Relaxed structures: CdGa4Sb4S

Films of CdGa4Sb4S with (11-20) faces were cut to different thicknesses. Each has the bulk's composition, and bare surfaces. Indices refer to the conventional cell of the ordered crystal (R3m). The in-plane lattice was held at the bulk's, and all atoms relaxed.

The (11-20) surface of CdGa4Sb4S (R3m), 4.3 Å film, relaxed in HSE06 (VASP):
20
Lattice="17.7201 0.0026 0 -1.051 7.3968 0 0 0 15.1466" pbc="T T F"
Sb 12.552 5.796 6.138
Sb 9.436 2.826 6.173
Sb 2.202 4.216 6.153
Sb 5.286 7.212 6.156
S 16.417 1.249 6.592
Cd -0.24 3.501 7.215
Ga 2.97 6.499 7.246
Ga 14.384 0.619 7.315
Ga 7.133 2.079 7.266
Ga 10.243 5.096 7.256
Ga 13.858 4.318 7.832
Ga 10.769 1.397 7.891
Ga 3.496 2.8 7.9
Ga 6.607 5.777 7.881
Cd -0.765 7.2 7.932
S 15.891 4.947 8.555
Sb 2.728 0.518 8.994
Sb 13.078 2.097 9.008
Sb 5.811 3.513 8.99
Sb 8.91 6.524 8.974

The (11-20) surface of CdGa4Sb4S (R3m), 4.3 Å film, relaxed in PBEsol (VASP):
20
Lattice="17.6177 0 0 -1.046 7.3616 0 0 0 15.1466" pbc="T T F"
Sb 2.176 4.192 6.146
Sb 12.475 5.78 6.136
Sb 9.37 2.828 6.169
Sb 5.242 7.172 6.152
S 16.338 1.243 6.586
Cd -0.234 3.475 7.234
Ga 14.309 0.621 7.327
Ga 7.096 2.054 7.284
Ga 10.188 5.076 7.275
Ga 2.952 6.453 7.264
Ga 13.786 4.301 7.82
Ga 10.711 1.396 7.872
Ga 3.475 2.772 7.883
Ga 6.573 5.735 7.863
Cd -0.757 7.156 7.912
S 15.815 4.924 8.56
Sb 2.699 0.511 9
Sb 12.998 2.099 9.01
Sb 5.765 3.491 8.995
Sb 8.847 6.508 8.978

The (11-20) surface of CdGa4Sb4S (R3m), 4.3 Å film, relaxed in r2SCAN (VASP):
20
Lattice="17.7121 0.0027 0 -1.0505 7.393 0 0 0 15.1466" pbc="T T F"
Sb 12.543 5.792 6.143
Sb 9.426 2.831 6.177
Sb 2.201 4.205 6.157
Sb 5.279 7.214 6.158
S 16.406 1.252 6.59
Cd -0.232 3.499 7.232
Ga 2.973 6.488 7.244
Ga 14.381 0.613 7.32
Ga 7.131 2.081 7.273
Ga 10.24 5.096 7.262
Ga 13.855 4.31 7.827
Ga 10.765 1.4 7.885
Ga 3.498 2.791 7.903
Ga 6.606 5.778 7.874
Cd -0.757 7.195 7.915
S 15.881 4.949 8.557
Sb 2.726 0.508 8.99
Sb 13.069 2.096 9.004
Sb 5.805 3.518 8.989
Sb 8.901 6.528 8.969

The (11-20) surface of CdGa4Sb4S (R3m), 6.4 Å film, relaxed in HSE06 (VASP):
30
Lattice="17.7201 0.0026 0 -1.051 7.3968 0 0 0 17.2932" pbc="T T F"
Sb 9.637 2.587 6.196
Sb 2.326 4.045 6.202
Sb 12.818 5.53 6.208
Sb 5.451 7.007 6.211
S 16.511 1.196 6.546
Ga 14.4 0.589 6.937
Ga 7.138 2.072 6.894
Cd -0.304 3.591 6.915
Ga 10.298 5.038 6.898
Ga 2.941 6.498 6.905
Cd 17.613 0.075 8.647
Sb 2.644 0.578 8.647
Ga 10.414 1.755 8.647
Sb 13.074 2.095 8.647
Ga 3.117 3.237 8.647
Sb 5.795 3.521 8.647
Ga 13.653 4.72 8.647
S 15.989 4.929 8.647
Ga 6.257 6.166 8.647
Sb 8.934 6.498 8.647
Ga 14.4 0.589 10.356
Ga 7.138 2.072 10.399
Cd -0.304 3.591 10.378
Ga 10.298 5.038 10.395
Ga 2.941 6.498 10.388
S 16.511 1.196 10.747
Sb 9.637 2.587 11.097
Sb 2.326 4.045 11.091
Sb 12.818 5.53 11.086
Sb 5.451 7.007 11.082

The (11-20) surface of CdGa4Sb4S (R3m), 6.4 Å film, relaxed in PBEsol (VASP):
30
Lattice="17.6177 0 0 -1.046 7.3616 0 0 0 17.2932" pbc="T T F"
Sb 9.586 2.569 6.191
Sb 2.313 4.016 6.205
Sb 12.754 5.491 6.208
Sb 5.411 6.966 6.211
S 16.432 1.179 6.553
Ga 7.1 2.056 6.908
Ga 10.244 5.014 6.913
Ga 2.913 6.462 6.929
Ga 14.315 0.578 6.96
Cd -0.28 3.543 6.979
Cd 17.491 0.084 8.647
Sb 2.608 0.589 8.647
Ga 10.327 1.769 8.647
Sb 12.985 2.101 8.647
Ga 3.096 3.241 8.647
Sb 5.761 3.514 8.647
Ga 13.576 4.716 8.647
S 15.912 4.916 8.647
Ga 6.198 6.162 8.647
Sb 8.87 6.475 8.647
Ga 14.315 0.578 10.333
Cd -0.28 3.543 10.315
Ga 7.1 2.056 10.385
Ga 10.244 5.014 10.38
Ga 2.913 6.462 10.364
S 16.432 1.179 10.74
Sb 9.586 2.569 11.102
Sb 2.313 4.016 11.088
Sb 12.754 5.491 11.085
Sb 5.411 6.966 11.082

The (11-20) surface of CdGa4Sb4S (R3m), 6.4 Å film, relaxed in r2SCAN (VASP):
30
Lattice="17.7121 0.0027 0 -1.0505 7.393 0 0 0 17.2932" pbc="T T F"
Sb 9.634 2.586 6.194
Sb 2.325 4.038 6.205
Sb 12.809 5.532 6.203
Sb 5.447 7.004 6.211
S 16.505 1.192 6.549
Ga 14.392 0.59 6.942
Ga 7.139 2.072 6.889
Cd -0.292 3.579 6.949
Ga 10.291 5.04 6.891
Ga 2.939 6.492 6.901
Cd 17.607 0.079 8.647
Sb 2.643 0.573 8.647
Ga 10.406 1.757 8.647
Sb 13.064 2.1 8.647
Ga 3.125 3.231 8.647
Sb 5.799 3.517 8.647
Ga 13.632 4.727 8.647
S 15.969 4.933 8.647
Ga 6.252 6.165 8.647
Sb 8.929 6.493 8.647
Cd -0.292 3.579 10.344
Ga 14.392 0.59 10.351
Ga 7.139 2.072 10.404
Ga 10.291 5.04 10.402
Ga 2.939 6.492 10.392
S 16.505 1.192 10.744
Sb 9.634 2.586 11.1
Sb 2.325 4.038 11.088
Sb 12.809 5.532 11.09
Sb 5.447 7.004 11.082

The (11-20) surface of CdGa4Sb4S (R3m), 8.6 Å film, relaxed in HSE06 (VASP):
40
Lattice="17.7201 0.0026 0 -1.051 7.3968 0 0 0 19.4398" pbc="T T F"
Sb 2.309 4.045 6.148
Sb 12.816 5.544 6.134
Sb 5.431 7.018 6.145
Sb 9.653 2.58 6.166
S 16.525 1.194 6.57
Ga 14.438 0.54 7.036
Ga 7.191 2.019 6.987
Ga 10.352 4.99 6.973
Ga 2.977 6.447 6.984
Cd -0.253 3.569 7.063
Ga 10.519 1.656 8.522
Ga 3.2 3.116 8.481
Ga 13.708 4.623 8.479
Ga 6.331 6.071 8.476
Cd 17.668 0.043 8.554
Sb 2.693 0.502 8.72
Sb 5.844 3.462 8.719
S 16.008 4.902 8.719
Sb 8.973 6.439 8.684
Sb 13.153 2.028 8.752
S 16.534 1.203 10.721
Sb 2.167 4.2 10.72
Sb 12.627 5.727 10.688
Sb 5.318 7.16 10.72
Sb 9.499 2.741 10.756
Cd 17.142 3.741 10.886
Ga 9.993 5.355 10.918
Ga 14.233 0.924 10.961
Ga 6.857 2.373 10.964
Ga 2.675 6.815 10.958
Ga 13.913 4.239 12.403
Cd -0.778 7.267 12.377
Ga 10.877 1.291 12.467
Ga 3.503 2.749 12.456
Ga 6.666 5.718 12.453
S 16 4.893 12.87
Sb 2.835 0.346 13.292
Sb 13.342 1.846 13.306
Sb 5.956 3.32 13.295
Sb 9.128 6.278 13.274

The (11-20) surface of CdGa4Sb4S (R3m), 8.6 Å film, relaxed in PBEsol (VASP):
40
Lattice="17.6177 0 0 -1.046 7.3616 0 0 0 19.4398" pbc="T T F"
Sb 12.753 5.515 6.126
Sb 5.388 6.983 6.137
Sb 9.602 2.563 6.163
Sb 2.287 4.018 6.157
S 16.449 1.188 6.6
Ga 7.157 1.998 7.01
Ga 10.307 4.958 6.994
Ga 2.954 6.406 7.009
Ga 14.363 0.526 7.076
Cd -0.23 3.531 7.144
Ga 10.442 1.656 8.525
Ga 3.178 3.107 8.486
Ga 13.624 4.605 8.474
Ga 6.284 6.049 8.464
Cd 17.554 0.051 8.586
Sb 2.666 0.501 8.731
Sb 5.809 3.446 8.732
S 15.921 4.892 8.732
Sb 8.915 6.409 8.684
Sb 13.067 2.022 8.768
S 16.444 1.211 10.708
Sb 2.143 4.182 10.709
Sb 12.544 5.703 10.671
Sb 5.286 7.127 10.707
Sb 9.438 2.728 10.756
Cd 17.031 3.731 10.854
Ga 9.919 5.337 10.915
Ga 14.147 0.924 10.965
Ga 6.807 2.368 10.976
Ga 2.655 6.788 10.954
Cd -0.753 7.212 12.296
Ga 10.83 1.277 12.446
Ga 3.477 2.725 12.431
Ga 13.839 4.207 12.364
Ga 6.634 5.679 12.429
S 15.926 4.869 12.84
Sb 2.81 0.337 13.283
Sb 13.276 1.834 13.314
Sb 5.911 3.302 13.303
Sb 9.079 6.244 13.277

The (11-20) surface of CdGa4Sb4S (R3m), 8.6 Å film, relaxed in r2SCAN (VASP):
40
Lattice="17.7121 0.0027 0 -1.0505 7.393 0 0 0 19.4398" pbc="T T F"
Sb 12.814 5.54 6.131
Sb 5.43 7.018 6.142
Sb 9.65 2.574 6.165
Sb 2.311 4.04 6.156
S 16.517 1.197 6.576
Ga 14.431 0.537 7.038
Ga 7.189 2.022 6.98
Ga 10.351 4.982 6.966
Ga 2.979 6.445 6.975
Cd -0.239 3.562 7.098
Ga 10.508 1.652 8.528
Ga 3.203 3.115 8.492
Ga 13.692 4.62 8.484
Ga 6.328 6.074 8.478
Cd 17.657 0.052 8.569
Sb 2.691 0.499 8.711
Sb 13.14 2.026 8.746
Sb 5.844 3.462 8.715
S 15.992 4.907 8.725
Sb 8.97 6.43 8.675
S 16.517 1.211 10.715
Sb 2.166 4.196 10.729
Sb 12.615 5.722 10.694
Sb 5.318 7.159 10.725
Sb 9.495 2.733 10.765
Cd 17.131 3.749 10.871
Ga 9.982 5.348 10.912
Ga 2.677 6.812 10.948
Ga 14.217 0.923 10.956
Ga 6.854 2.377 10.962
Cd -0.764 7.258 12.342
Ga 13.906 4.234 12.401
Ga 10.876 1.286 12.474
Ga 3.504 2.748 12.465
Ga 6.663 5.718 12.46
S 15.992 4.894 12.864
Sb 2.836 0.343 13.283
Sb 13.339 1.843 13.309
Sb 5.955 3.321 13.298
Sb 9.125 6.27 13.275
